Relaxed structures: F-43m TbNiSb(110) on Cc Cu2SiSe3(010)

3 cells of TbNiSb(110) on 2 of Cu2SiSe3(010), with [1-1-2] along [101]; the film is strained by +0.6% and −1.3% in the plane and +0.4% along its normal. The learned potential PET-MAD placed the film on the substrate, for up to three pairs of terminations. DFT then relaxed up to 6 Å on each side of the interface, with the rest of the substrate held and the rest of the film rigid, and the same atoms of each slab alone.

The interface (32 Cu, 30 Ni, 30 Sb, 48 Se, 16 Si and 30 Tb atoms), relaxed in r2SCAN+rVV10:
186
Lattice="-4.5452 6.3166 0 -8.761 -6.3166 0 0 0 57.6" pbc="T T F"
Se -10.939 -0.908 6.738
Se -4.286 -0.908 6.738
Se -8.693 -3.877 6.896
Se -6.585 2.44 6.896
Si -10.57 -2.92 7.592
Si -8.462 3.396 7.592
Cu -12.743 0.263 7.742
Cu -6.09 0.263 7.742
Cu -10.049 -0.162 8.837
Cu -3.396 -0.162 8.837
Se -9.907 2.298 8.89
Se -3.254 2.298 8.89
Cu -7.656 -3.243 8.983
Cu -5.548 3.074 8.983
Se -7.686 -0.817 9.109
Se -5.579 5.5 9.109
Cu -4.398 -3.156 10.898
Si -6.551 -0.161 10.926
Cu -2.29 3.161 10.898
Si -4.443 6.156 10.926
Se -8.753 -4.074 11.005
Se -11.027 -0.764 10.952
Se -4.374 -0.764 10.952
Se -6.645 2.242 11.005
Se -7.706 -0.912 12.85
Se -5.598 5.404 12.85
Si -7.582 -3.311 12.921
Cu -9.979 -0.002 12.945
Cu -3.326 -0.002 12.945
Se -9.957 2.386 12.919
Se -3.304 2.386 12.919
Si -5.474 3.006 12.921
Se -8.721 -3.958 14.758
Cu -13.252 -0.017 14.793
Cu -6.598 -0.017 14.793
Se -6.614 2.358 14.758
Cu -10.979 -3.175 14.909
Se -10.994 -0.8 14.944
Se -4.341 -0.8 14.944
Cu -8.871 3.141 14.909
Cu -7.707 -3.161 16.757
Se -7.684 -0.773 16.783
Si -9.854 -0.152 16.782
Si -3.201 -0.152 16.782
Cu -5.599 3.156 16.757
Se -5.577 5.544 16.783
Se -9.979 2.246 16.852
Se -3.326 2.246 16.852
Se -11.033 -0.912 18.693
Se -4.38 -0.912 18.693
Se -8.738 -3.931 18.762
Si -10.909 -3.311 18.763
Cu -6.653 -0.002 18.788
Se -6.63 2.386 18.762
Si -8.801 3.006 18.763
Cu -4.545 6.314 18.788
Cu -9.925 -0.017 20.636
Cu -3.272 -0.017 20.636
Se -9.94 2.358 20.601
Se -3.287 2.358 20.601
Cu -7.652 -3.175 20.752
Se -7.667 -0.8 20.787
Cu -5.544 3.141 20.752
Se -5.56 5.517 20.787
Se -11.011 -0.773 22.626
Se -4.358 -0.773 22.626
Si -13.181 -0.152 22.625
Si -6.528 -0.152 22.625
Cu -8.925 3.156 22.6
Cu -2.272 3.156 22.6
Se -8.76 -4.071 22.695
Se -6.652 2.246 22.695
Se -3.37 2.367 24.494
Se -5.633 5.415 24.504
Si -7.55 -3.292 24.595
Se -7.662 -0.9 24.591
Se -9.952 2.351 24.64
Si -5.544 3.015 24.631
Cu -9.983 -0.07 24.676
Cu -3.391 -0.023 24.7
Cu -10.852 -2.828 26.222
Cu -13.033 -0.048 26.265
Se -8.736 -3.973 26.383
Se -6.811 2.375 26.422
Cu -6.369 0.044 26.484
Cu -4.651 -3.195 26.799
Se -4.204 -0.854 26.77
Se -10.799 -0.535 26.938
Se -3.569 2.362 27.843
Se -5.393 5.691 28.244
Cu -5.839 3.351 28.4
Se -7.504 -0.757 28.535
Si -10.691 -2.288 28.585
Si -3.097 0.108 28.632
Cu -8.354 -3.064 28.731
Se -5.869 -3.842 28.781
Tb -11.718 0.326 29.917
Tb -5.476 -1.481 30.384
Tb -3.988 2.625 30.616
Ni -10.461 -2.066 30.712
Sb -7.03 3.688 30.717
Sb -9.746 -4.584 30.788
Ni -3.21 -0.034 30.779
Ni -9.15 2.146 30.771
Sb -8.623 -0.313 30.882
Ni -8.16 -5.217 32.798
Sb -6.036 -3.634 32.824
Sb -11.969 -1.48 32.807
Ni -6.834 -0.993 32.809
Tb -1.639 -0.497 32.915
Sb -4.635 0.542 32.867
Ni -5.407 3.236 32.873
Tb -8.971 -2.597 32.977
Tb -7.573 1.647 32.97
Sb -9.716 -4.69 35.138
Ni -10.504 -2.037 35.14
Tb -5.351 -1.526 35.095
Sb -8.311 -0.46 35.144
Ni -3.143 0.069 35.135
Tb -11.29 0.585 35.091
Ni -9.111 2.188 35.135
Tb -3.936 2.694 35.091
Sb -6.901 3.759 35.151
Ni -8.222 -5.199 37.353
Sb -6.034 -3.621 37.353
Tb -9.017 -2.575 37.353
Sb -11.984 -1.516 37.353
Ni -6.817 -0.988 37.353
Tb -1.661 -0.469 37.353
Sb -4.628 0.59 37.353
Tb -7.612 1.636 37.353
Ni -5.412 3.224 37.353
Sb -9.712 -4.674 39.595
Ni -10.495 -2.04 39.595
Tb -5.339 -1.522 39.595
Sb -8.306 -0.463 39.595
Ni -3.139 0.065 39.595
Tb -11.29 0.584 39.595
Ni -9.089 2.171 39.595
Tb -3.934 2.689 39.595
Sb -6.901 3.748 39.595
Ni -8.222 -5.199 41.837
Sb -6.034 -3.621 41.837
Tb -9.017 -2.575 41.837
Sb -11.984 -1.516 41.837
Ni -6.817 -0.988 41.837
Tb -1.661 -0.469 41.837
Sb -4.628 0.59 41.837
Tb -7.612 1.636 41.837
Ni -5.412 3.224 41.837
Sb -9.712 -4.674 44.079
Ni -10.495 -2.04 44.079
Tb -5.339 -1.522 44.079
Sb -8.306 -0.463 44.079
Ni -3.139 0.065 44.079
Tb -11.29 0.584 44.079
Ni -9.089 2.171 44.079
Tb -3.934 2.689 44.079
Sb -6.901 3.748 44.079
Ni -8.222 -5.199 46.322
Sb -6.034 -3.621 46.322
Tb -9.017 -2.575 46.322
Sb -11.984 -1.516 46.322
Ni -6.817 -0.988 46.322
Tb -1.661 -0.469 46.322
Sb -4.628 0.59 46.322
Tb -7.612 1.636 46.322
Ni -5.412 3.224 46.322
Sb -9.724 -4.668 48.575
Ni -10.473 -2.047 48.559
Tb -5.333 -1.525 48.552
Sb -8.319 -0.457 48.575
Ni -3.118 0.059 48.559
Tb -11.284 0.581 48.552
Ni -9.068 2.165 48.559
Tb -3.928 2.686 48.552
Sb -6.913 3.755 48.575
Ni -8.167 -5.219 50.612
Ni -6.762 -1.007 50.612
Ni -5.356 3.204 50.612
Tb -9.059 -2.56 50.809
Tb -1.703 -0.454 50.809
Tb -7.654 1.651 50.809
Sb -6.095 -3.591 50.868
Sb -12.045 -1.485 50.868
Sb -4.689 0.62 50.868

The strained slab of F-43m TbNiSb(110) alone (30 Ni, 30 Sb and 30 Tb atoms), relaxed in r2SCAN+rVV10:
90
Lattice="-4.5452 6.3166 0 -8.761 -6.3166 0 0 0 33.6" pbc="T T F"
Sb -9.814 -4.644 6.652
Tb -5.425 -1.507 6.733
Sb -8.409 -0.433 6.652
Tb -11.376 0.599 6.733
Tb -4.02 2.704 6.733
Sb -7.004 3.779 6.652
Ni -10.539 -2.039 6.946
Ni -3.183 0.066 6.946
Ni -9.134 2.172 6.946
Ni -8.226 -5.215 8.949
Sb -6.119 -3.608 8.943
Sb -12.07 -1.503 8.943
Ni -6.821 -1.004 8.949
Sb -4.714 0.603 8.943
Ni -5.415 3.207 8.949
Tb -9.082 -2.57 8.957
Tb -1.726 -0.464 8.957
Tb -7.676 1.642 8.957
Sb -9.771 -4.67 11.197
Ni -10.568 -2.025 11.205
Tb -5.395 -1.516 11.19
Sb -8.366 -0.459 11.197
Ni -3.212 0.081 11.205
Tb -11.346 0.59 11.19
Ni -9.162 2.186 11.205
Tb -3.99 2.695 11.19
Sb -6.961 3.752 11.197
Ni -8.289 -5.19 13.426
Sb -6.101 -3.613 13.426
Tb -9.084 -2.566 13.426
Sb -12.051 -1.507 13.426
Ni -6.884 -0.979 13.426
Tb -1.728 -0.461 13.426
Sb -4.695 0.598 13.426
Tb -7.678 1.645 13.426
Ni -5.478 3.232 13.426
Sb -9.778 -4.666 15.668
Ni -10.562 -2.032 15.668
Tb -5.406 -1.514 15.668
Sb -8.373 -0.455 15.668
Ni -3.206 0.074 15.668
Tb -11.356 0.592 15.668
Ni -9.156 2.179 15.668
Tb -4.001 2.698 15.668
Sb -6.968 3.756 15.668
Ni -8.289 -5.19 17.91
Sb -6.101 -3.613 17.91
Tb -9.084 -2.566 17.91
Sb -12.051 -1.507 17.91
Ni -6.884 -0.979 17.91
Tb -1.728 -0.461 17.91
Sb -4.695 0.598 17.91
Tb -7.678 1.645 17.91
Ni -5.478 3.232 17.91
Sb -9.778 -4.666 20.152
Ni -10.562 -2.032 20.152
Tb -5.406 -1.514 20.153
Sb -8.373 -0.455 20.152
Ni -3.206 0.074 20.152
Tb -11.356 0.592 20.153
Ni -9.156 2.179 20.152
Tb -4.001 2.698 20.153
Sb -6.968 3.756 20.152
Ni -8.289 -5.19 22.395
Sb -6.101 -3.613 22.395
Tb -9.084 -2.566 22.395
Sb -12.051 -1.507 22.395
Ni -6.884 -0.979 22.395
Tb -1.728 -0.461 22.395
Sb -4.695 0.598 22.395
Tb -7.678 1.645 22.395
Ni -5.478 3.232 22.395
Sb -9.791 -4.659 24.648
Ni -10.54 -2.038 24.633
Tb -5.4 -1.517 24.626
Sb -8.385 -0.448 24.648
Ni -3.184 0.067 24.633
Tb -11.35 0.589 24.626
Ni -9.135 2.173 24.633
Tb -3.995 2.695 24.626
Sb -6.98 3.763 24.648
Ni -8.234 -5.21 26.685
Ni -6.829 -0.999 26.685
Ni -5.423 3.212 26.685
Sb -6.162 -3.582 26.941
Tb -9.126 -2.552 26.882
Sb -12.112 -1.477 26.941
Tb -1.77 -0.446 26.882
Sb -4.756 0.629 26.941
Tb -7.721 1.659 26.882
